Relaxed surfaces of Pd4HgSb12 (Im-3)

Miller indices refer to the conventional cell with roughly a = 9.6 Å. A slab's termination, or an adsorbate's site, needn't be the most stable one. Unless it was free, the lattice is the bulk crystal's, which may come from another functional.

A (100) slab (2 Hg, 8 Pd and 24 Sb atoms), relaxed in r2SCAN with the first 13 atoms held:
34
Lattice="9.5305 0 0 0 9.5305 0 0 0 22.3452" pbc="T T F"
Pd 2.383 2.383 9.523
Pd 7.148 2.383 9.523
Pd 2.383 7.148 9.523
Pd 7.148 7.148 9.523
Sb 0 1.465 10.433
Sb 1.473 4.765 10.44
Sb 8.058 4.765 10.44
Sb 0 8.065 10.433
Sb 3.3 1.473 11.905
Sb 6.231 1.473 11.905
Hg 4.765 4.765 11.905
Sb 3.3 8.058 11.905
Sb 6.231 8.058 11.905
Hg 0 0 7.019
Sb 1.427 3.309 7.151
Sb 8.104 3.309 7.151
Sb 1.427 6.221 7.151
Sb 8.104 6.221 7.151
Sb 3.338 0 8.561
Sb 6.192 0 8.561
Sb 4.765 3.332 9.133
Sb 4.765 6.198 9.133
Sb 0 1.463 13.456
Sb 1.453 4.765 13.498
Sb 8.077 4.765 13.498
Sb 0 8.068 13.456
Pd 2.423 2.357 14.162
Pd 7.108 2.357 14.162
Pd 2.423 7.173 14.162
Pd 7.108 7.173 14.162
Sb 4.765 3.329 14.833
Sb 4.765 6.201 14.833
Sb 3.336 0 15.092
Sb 6.194 0 15.092

A (100) slab (2 Hg, 8 Pd and 24 Sb atoms), relaxed in r2SCAN with the first 17 atoms held:
34
Lattice="9.5305 0 0 0 9.5305 0 0 0 22.3452" pbc="T T F"
Hg 0 0 5.769
Sb 1.427 3.309 5.901
Sb 8.104 3.309 5.901
Sb 1.427 6.221 5.901
Sb 8.104 6.221 5.901
Sb 3.338 0 7.311
Sb 6.192 0 7.311
Sb 4.765 3.332 7.883
Sb 4.765 6.198 7.883
Pd 2.383 2.383 8.273
Pd 7.148 2.383 8.273
Pd 2.383 7.148 8.273
Pd 7.148 7.148 8.273
Sb 0 1.465 9.183
Sb 1.473 4.765 9.19
Sb 8.058 4.765 9.19
Sb 0 8.065 9.183
Sb 3.33 1.436 10.539
Sb 6.201 1.436 10.539
Sb 3.33 8.095 10.539
Sb 6.201 8.095 10.539
Hg 4.765 4.765 10.75
Sb 0 1.46 12.172
Sb 1.457 4.765 12.22
Sb 8.074 4.765 12.22
Sb 0 8.071 12.172
Pd 2.438 2.345 12.812
Pd 7.092 2.345 12.812
Pd 2.438 7.186 12.812
Pd 7.092 7.186 12.812
Sb 4.765 3.313 13.534
Sb 4.765 6.218 13.534
Sb 3.342 0 13.769
Sb 6.188 0 13.769

A (100) slab (2 Hg, 8 Pd and 24 Sb atoms), relaxed in r2SCAN with the first 17 atoms held:
34
Lattice="9.5305 0 0 0 9.5305 0 0 0 22.3452" pbc="T T F"
Sb 3.336 0 6.003
Sb 6.194 0 6.003
Sb 4.765 3.329 6.262
Sb 4.765 6.201 6.262
Pd 2.423 2.357 6.933
Pd 7.108 2.357 6.933
Pd 2.423 7.173 6.933
Pd 7.108 7.173 6.933
Sb 0 1.463 7.64
Sb 1.453 4.765 7.597
Sb 8.077 4.765 7.597
Sb 0 8.068 7.64
Sb 3.3 1.473 9.19
Sb 6.231 1.473 9.19
Hg 4.765 4.765 9.19
Sb 3.3 8.058 9.19
Sb 6.231 8.058 9.19
Sb 0 1.461 10.606
Sb 1.452 4.765 10.601
Sb 8.079 4.765 10.601
Sb 0 8.07 10.606
Pd 2.341 2.398 11.472
Pd 7.189 2.398 11.472
Pd 2.341 7.132 11.472
Pd 7.189 7.132 11.472
Sb 4.765 3.317 11.961
Sb 4.765 6.213 11.961
Sb 3.327 0 12.481
Sb 6.203 0 12.481
Sb 1.426 3.306 13.879
Sb 8.105 3.306 13.879
Sb 1.426 6.224 13.879
Sb 8.105 6.224 13.879
Hg 0 0 14.039

A (100) slab with H added as an adsorbate (1 H, 2 Hg, 8 Pd and 24 Sb atoms), relaxed in r2SCAN with the first 17 atoms held:
35
Lattice="9.5305 0 0 0 9.5305 0 0 0 22.3452" pbc="T T F"
Sb 3.336 0 6.003
Sb 6.194 0 6.003
Sb 4.765 3.329 6.262
Sb 4.765 6.201 6.262
Pd 2.423 2.357 6.933
Pd 7.108 2.357 6.933
Pd 2.423 7.173 6.933
Pd 7.108 7.173 6.933
Sb 0 1.463 7.64
Sb 1.453 4.765 7.597
Sb 8.077 4.765 7.597
Sb 0 8.068 7.64
Sb 3.3 1.473 9.19
Sb 6.231 1.473 9.19
Hg 4.765 4.765 9.19
Sb 3.3 8.058 9.19
Sb 6.231 8.058 9.19
Sb 0 1.535 10.602
Sb 1.451 4.854 10.575
Sb 8.079 4.854 10.575
Sb 0 8.126 10.631
Pd 2.346 2.489 11.462
Pd 7.185 2.489 11.462
Pd 2.36 7.213 11.53
Pd 7.171 7.213 11.53
Sb 4.765 3.574 11.745
Sb 4.765 6.416 12.394
Sb 3.322 0.107 12.467
Sb 6.209 0.107 12.467
Sb 1.427 3.38 13.866
Sb 8.104 3.38 13.866
Sb 1.424 6.293 13.908
Sb 8.107 6.293 13.908
Hg 0 0.083 14.069
H 4.765 6.352 14.11

A (100) slab with H added as an adsorbate (1 H, 2 Hg, 8 Pd and 24 Sb atoms), relaxed in r2SCAN with the first 17 atoms held:
35
Lattice="9.5305 0 0 0 9.5305 0 0 0 22.3452" pbc="T T F"
Hg 0 0 5.769
Sb 1.427 3.309 5.901
Sb 8.104 3.309 5.901
Sb 1.427 6.221 5.901
Sb 8.104 6.221 5.901
Sb 3.338 0 7.311
Sb 6.192 0 7.311
Sb 4.765 3.332 7.883
Sb 4.765 6.198 7.883
Pd 2.383 2.383 8.273
Pd 7.148 2.383 8.273
Pd 2.383 7.148 8.273
Pd 7.148 7.148 8.273
Sb 0 1.465 9.183
Sb 1.473 4.765 9.19
Sb 8.058 4.765 9.19
Sb 0 8.065 9.183
Sb 3.314 1.338 10.531
Sb 6.217 1.338 10.531
Hg 4.765 4.715 10.513
Sb 3.31 8.018 10.591
Sb 6.22 8.018 10.591
Sb 0 1.522 12.156
Sb 1.447 4.86 12.211
Sb 8.084 4.86 12.211
Sb 0 8.129 12.2
Pd 2.426 2.425 12.767
Pd 7.105 2.425 12.767
Pd 2.436 7.271 12.942
Pd 7.095 7.271 12.942
Sb 4.765 3.606 13.095
Sb 3.338 0.112 13.758
Sb 6.192 0.112 13.758
Sb 4.765 6.37 13.901
H 4.765 6.191 15.607

A (100) slab (2 Hg, 8 Pd and 24 Sb atoms), relaxed in r2SCAN with the first 17 atoms held:
34
Lattice="9.5305 0 0 0 9.5305 0 0 0 22.3452" pbc="T T F"
Hg 0 0 5.769
Sb 1.427 3.309 5.901
Sb 8.104 3.309 5.901
Sb 1.427 6.221 5.901
Sb 8.104 6.221 5.901
Sb 3.338 0 7.311
Sb 6.192 0 7.311
Sb 4.765 3.332 7.883
Sb 4.765 6.198 7.883
Pd 2.383 2.383 8.273
Pd 7.148 2.383 8.273
Pd 2.383 7.148 8.273
Pd 7.148 7.148 8.273
Sb 0 1.465 9.183
Sb 1.473 4.765 9.19
Sb 8.058 4.765 9.19
Sb 0 8.065 9.183
Sb 3.32 1.375 10.547
Sb 6.211 1.375 10.547
Hg 4.765 4.726 10.495
Sb 3.319 8.049 10.58
Sb 6.212 8.049 10.58
Sb 0 1.554 12.154
Sb 1.455 4.894 12.216
Sb 8.075 4.894 12.216
Sb 0 8.163 12.181
Pd 2.433 2.469 12.769
Pd 7.097 2.469 12.769
Pd 2.476 7.299 12.906
Pd 7.054 7.299 12.906
Sb 4.765 3.708 13.064
Sb 3.344 0.15 13.748
Sb 6.186 0.15 13.748
Sb 4.765 6.461 14.005

A (100) slab with O2H added as an adsorbate (1 H, 2 Hg, 2 O, 8 Pd and 24 Sb atoms), relaxed in r2SCAN with the first 17 atoms held:
37
Lattice="9.5305 0 0 0 9.5305 0 0 0 22.3452" pbc="T T F"
Sb 3.336 0 6.003
Sb 6.194 0 6.003
Sb 4.765 3.329 6.262
Sb 4.765 6.201 6.262
Pd 2.423 2.357 6.933
Pd 7.108 2.357 6.933
Pd 2.423 7.173 6.933
Pd 7.108 7.173 6.933
Sb 0 1.463 7.64
Sb 1.453 4.765 7.597
Sb 8.077 4.765 7.597
Sb 0 8.068 7.64
Sb 3.3 1.473 9.19
Sb 6.231 1.473 9.19
Hg 4.765 4.765 9.19
Sb 3.3 8.058 9.19
Sb 6.231 8.058 9.19
Sb 0 1.409 10.63
Sb 1.45 4.681 10.589
Sb 8.08 4.684 10.583
Sb 0.001 8.003 10.604
Pd 2.362 2.323 11.534
Pd 7.168 2.326 11.528
Pd 2.344 7.048 11.464
Pd 7.19 7.049 11.466
Sb 4.766 6.004 11.736
Sb 4.766 3.172 12.283
Sb 3.33 9.428 12.443
Sb 6.2 9.429 12.439
Sb 1.431 3.215 13.93
Sb 8.123 3.247 13.903
Sb 1.435 6.126 13.87
Sb 8.113 6.146 13.872
Hg 0.012 9.446 14.058
O 4.769 3.552 14.281
O 4.831 2.271 14.965
H 5.773 2.255 15.22

A (100) slab with O2H added as an adsorbate (1 H, 2 Hg, 2 O, 8 Pd and 24 Sb atoms), relaxed in r2SCAN with the first 17 atoms held:
37
Lattice="9.5305 0 0 0 9.5305 0 0 0 22.3452" pbc="T T F"
Sb 3.336 0 6.003
Sb 6.194 0 6.003
Sb 4.765 3.329 6.262
Sb 4.765 6.201 6.262
Pd 2.423 2.357 6.933
Pd 7.108 2.357 6.933
Pd 2.423 7.173 6.933
Pd 7.108 7.173 6.933
Sb 0 1.463 7.64
Sb 1.453 4.765 7.597
Sb 8.077 4.765 7.597
Sb 0 8.068 7.64
Sb 3.3 1.473 9.19
Sb 6.231 1.473 9.19
Hg 4.765 4.765 9.19
Sb 3.3 8.058 9.19
Sb 6.231 8.058 9.19
Sb 1.47 4.874 10.5
Sb 9.525 1.488 10.59
Sb 8.069 4.828 10.57
Sb 9.528 8.101 10.614
Pd 2.362 2.461 11.459
Pd 7.18 2.471 11.496
Pd 2.391 7.194 11.523
Pd 7.137 7.162 11.513
Sb 4.764 3.647 11.738
Sb 6.156 0.058 12.359
Sb 3.297 0.077 12.503
Sb 4.756 6.4 12.715
Sb 1.249 3.538 13.617
Sb 8.113 6.225 13.866
Hg 9.489 0.033 14.048
Sb 7.968 3.322 13.966
Sb 1.483 6.402 13.964
H 3.582 1.758 15.068
O 3.396 2.696 15.237
O 1.946 2.665 15.312

A (100) slab (2 Hg, 8 Pd and 24 Sb atoms), relaxed in r2SCAN with the first 17 atoms held:
34
Lattice="9.5305 0 0 0 9.5305 0 0 0 22.3452" pbc="T T F"
Sb 3.336 0 6.003
Sb 6.194 0 6.003
Sb 4.765 3.329 6.262
Sb 4.765 6.201 6.262
Pd 2.423 2.357 6.933
Pd 7.108 2.357 6.933
Pd 2.423 7.173 6.933
Pd 7.108 7.173 6.933
Sb 0 1.463 7.64
Sb 1.453 4.765 7.597
Sb 8.077 4.765 7.597
Sb 0 8.068 7.64
Sb 3.3 1.473 9.19
Sb 6.231 1.473 9.19
Hg 4.765 4.765 9.19
Sb 3.3 8.058 9.19
Sb 6.231 8.058 9.19
Sb 0 1.524 10.605
Sb 1.467 4.855 10.601
Sb 8.069 4.856 10.598
Sb 0.002 8.132 10.623
Pd 2.358 2.491 11.465
Pd 7.174 2.497 11.468
Pd 2.399 7.197 11.51
Pd 7.141 7.191 11.513
Sb 4.765 3.673 11.739
Sb 6.173 0.078 12.342
Sb 3.337 0.084 12.374
Sb 4.771 6.418 12.728
Sb 1.428 3.381 13.858
Sb 8.103 3.378 13.861
Sb 1.462 6.281 13.89
Sb 8.101 6.284 13.892
Hg 9.51 0.058 14.031

A (100) slab (3 Hg, 12 Pd and 36 Sb atoms), relaxed in r2SCAN+rVV10 with the first 17 atoms held:
51
Lattice="9.4831 0 0 0 9.4831 0 0 0 27.046" pbc="T T F"
Sb 3.273 0 11.882
Sb 6.21 0 11.882
Sb 4.742 3.283 11.891
Sb 4.742 6.2 11.891
Pd 2.371 2.371 12.794
Pd 7.112 2.371 12.794
Pd 2.371 7.112 12.794
Pd 7.112 7.112 12.794
Sb 0 1.459 13.696
Sb 1.469 4.742 13.706
Sb 8.015 4.742 13.706
Sb 0 8.024 13.696
Sb 3.283 1.469 15.164
Sb 6.2 1.469 15.164
Hg 4.742 4.742 15.164
Sb 3.283 8.015 15.164
Sb 6.2 8.015 15.164
Sb 1.427 4.742 7.267
Sb 8.056 4.742 7.267
Sb 0 1.425 7.409
Sb 0 8.058 7.409
Pd 2.295 2.399 8.257
Pd 7.188 2.399 8.257
Pd 2.295 7.085 8.257
Pd 7.188 7.085 8.257
Sb 3.267 0 8.879
Sb 6.216 0 8.879
Sb 4.742 3.284 8.906
Sb 4.742 6.199 8.906
Hg 0 0 10.492
Sb 1.435 3.302 10.51
Sb 8.048 3.302 10.51
Sb 1.435 6.181 10.51
Sb 8.048 6.181 10.51
Sb 0 1.427 16.664
Sb 1.479 4.742 16.711
Sb 8.004 4.742 16.711
Sb 0 8.056 16.664
Pd 2.387 2.37 17.451
Pd 7.096 2.37 17.451
Pd 2.387 7.113 17.451
Pd 7.096 7.113 17.451
Sb 3.314 0 18.506
Sb 6.169 0 18.506
Sb 4.742 3.296 18.466
Sb 4.742 6.187 18.466
Sb 1.456 3.271 19.818
Sb 8.027 3.271 19.818
Sb 1.456 6.212 19.818
Sb 8.027 6.212 19.818
Hg 0 0 20.021

A (110) slab (2 Hg, 8 Pd and 24 Sb atoms), relaxed in r2SCAN+rVV10 with the first 14 atoms held:
34
Lattice="8.2126 0 0 -2.7375 7.7429 0 0 0 26.6597" pbc="T T F"
Sb 3.785 1.344 10.737
Sb 5.469 3.726 10.737
Pd 1.369 1.936 11.776
Sb 1.69 4.612 11.769
Pd 4.106 5.807 11.776
Sb -1.69 7.002 11.783
Sb 5.481 0.145 12.814
Sb 7.165 2.527 12.814
Sb -0.006 5.811 13.846
Sb 2.732 2.077 14.097
Sb 4.428 4.475 14.097
Hg 0 0 15.129
Pd 4.106 0 15.129
Pd -1.369 3.871 15.129
Sb 1.928 0.424 7.283
Sb 5.718 5.784 7.283
Sb 5.852 1.669 7.394
Hg 2.784 3.839 8.166
Pd -1.321 3.774 8.579
Pd 1.477 7.73 8.579
Sb 0.207 1.658 9.254
Sb 3.981 6.995 9.254
Sb 0.031 5.785 9.63
Sb 1.038 3.302 16.134
Sb 2.708 5.663 16.134
Sb 5.507 1.913 16.495
Sb -1.564 5.134 17.512
Sb 0.113 7.506 17.512
Sb 7.476 0.521 18.143
Pd 1.526 1.923 18.252
Pd 4.171 5.663 18.252
Sb 3.916 3.038 18.685
Sb 0.211 3.893 19.457
Sb 1.876 6.246 19.457

A (310) slab (4 Hg, 16 Pd and 48 Sb atoms), relaxed in r2SCAN+rVV10:
68
Lattice="9.4831 0 0 -4.7416 14.9942 0 0 0 26.2753" pbc="T T F"
Sb 9.209 0.81 8.07
Sb -1.475 10.158 8.116
Sb 4.772 5.716 8.17
Sb 1.479 10.285 8.157
Hg 4.809 11.921 8.448
Sb 3.375 2.165 8.554
Sb 1.44 7.062 8.586
Sb 6.358 1.997 8.748
Sb -1.379 7.011 8.687
Pd 2.429 4.618 8.816
Pd 7.074 4.576 8.882
Sb 4.748 8.447 8.993
Sb 1.62 13.172 8.993
Sb 0.013 3.501 9.071
Sb -1.238 12.938 9.091
Pd 2.028 0.075 9.249
Pd -2.373 8.9 10.323
Pd 2.375 8.913 10.293
Sb 4.667 14.748 10.84
Sb 3.264 4.625 11.253
Sb 6.14 4.639 11.28
Sb 0.007 9.529 11.321
Sb 3.274 1.066 11.429
Sb 6.209 1.027 11.489
Pd 2.385 13.456 11.542
Pd -2.35 13.434 11.571
Hg -0.009 5.981 11.72
Sb -3.304 10.94 11.736
Sb 3.299 10.942 11.725
Sb -0.042 2.541 11.873
Sb 0.024 12.35 12.09
Sb 3.273 7.344 12.203
Sb 6.164 7.347 12.237
Pd 2.332 2.987 13.122
Pd 7.074 3.011 13.153
Sb -3.319 13.644 14.038
Sb 3.273 13.648 14.072
Sb 0.024 8.642 14.186
Sb 4.7 3.457 14.403
Sb 3.299 10.05 14.55
Sb 6.179 10.052 14.539
Hg 4.732 0.017 14.555
Pd 2.385 7.535 14.733
Pd -2.35 7.558 14.704
Sb -1.468 4.932 14.846
Sb 1.467 4.97 14.786
Sb 1.398 1.359 14.995
Sb 8.005 1.372 15.022
Sb 0.007 11.463 14.954
Sb 4.667 6.243 15.435
Pd -2.373 12.092 15.952
Pd 2.375 12.079 15.982
Pd 6.769 5.923 17.026
Sb 4.755 2.497 17.204
Sb -1.238 8.054 17.184
Sb 1.62 7.82 17.282
Sb 4.748 12.545 17.282
Pd 2.332 1.422 17.393
Pd 7.171 1.379 17.459
Sb 1.616 4 17.527
Sb -1.379 13.98 17.588
Sb 8.117 3.832 17.722
Sb 1.44 13.93 17.689
Hg 4.809 9.071 17.827
Sb 0.031 0.282 18.105
Sb 1.479 10.707 18.118
Sb 4.468 5.188 18.206
Sb -1.475 10.834 18.159

A (301) slab (4 Hg, 16 Pd and 48 Sb atoms), relaxed in r2SCAN+rVV10 with the first 27 atoms held:
68
Lattice="9.4831 0 0 4.7416 14.9942 0 0 0 26.4877" pbc="T T F"
Sb 4.742 2.419 11.061
Sb 4.742 12.344 11.274
Sb 8.024 9.103 11.741
Sb 10.942 9.103 11.741
Sb 3.273 5.536 12.09
Sb 6.21 5.536 12.09
Pd 2.371 2.999 12.206
Pd 7.112 2.999 12.206
Sb 1.469 0.461 12.321
Sb 8.015 0.461 12.321
Sb 8.024 11.889 12.67
Sb 10.942 11.889 12.67
Sb 4.742 8.648 13.138
Sb 9.483 3.579 13.35
Hg 4.742 0 13.705
Pd 2.371 7.497 13.705
Pd 7.112 7.497 13.705
Sb 4.742 11.415 14.06
Sb 9.483 6.346 14.273
Sb 3.283 3.105 14.74
Sb 6.2 3.105 14.74
Sb 6.21 14.533 15.089
Sb 12.756 14.533 15.089
Pd 7.112 11.995 15.205
Pd 11.854 11.995 15.205
Sb 8.015 9.458 15.32
Sb 10.952 9.458 15.32
Sb 9.483 5.508 7.723
Hg 4.742 11.947 7.705
Pd 2.35 4.527 8.233
Pd 7.133 4.527 8.233
Sb 9.483 8.344 8.226
Sb 4.742 3.455 8.373
Sb 6.194 14.921 8.673
Sb 12.772 14.921 8.673
Sb 8.044 11.576 9.001
Sb 10.922 11.576 9.001
Sb 3.307 6.619 9.31
Sb 6.176 6.619 9.31
Pd 7.196 9.063 9.34
Pd 11.77 9.063 9.34
Sb 1.423 2.639 9.708
Sb 8.06 2.639 9.708
Sb 4.742 9.654 10.25
Hg 9.483 5.901 10.837
Pd 7.082 13.459 10.759
Pd 11.884 13.459 10.759
Sb 9.483 14.573 10.915
Sb 3.317 5.877 15.575
Sb 6.166 5.877 15.575
Sb 9.483 2.717 16.202
Sb 4.742 0.264 16.475
Pd 2.351 1.521 16.644
Pd 7.132 1.521 16.644
Sb 9.483 12.372 16.622
Sb 9.483 5.532 17.142
Sb 6.213 12.189 17.715
Sb 12.753 12.189 17.715
Pd 2.473 6.022 17.977
Pd 7.011 6.022 17.977
Sb 8.024 8.499 18.087
Sb 10.942 8.499 18.087
Sb 3.336 3.492 18.278
Sb 6.147 3.492 18.278
Hg 4.742 9.582 18.409
Sb 6.183 14.965 18.651
Sb 12.783 14.965 18.651
Sb 4.742 6.852 18.999
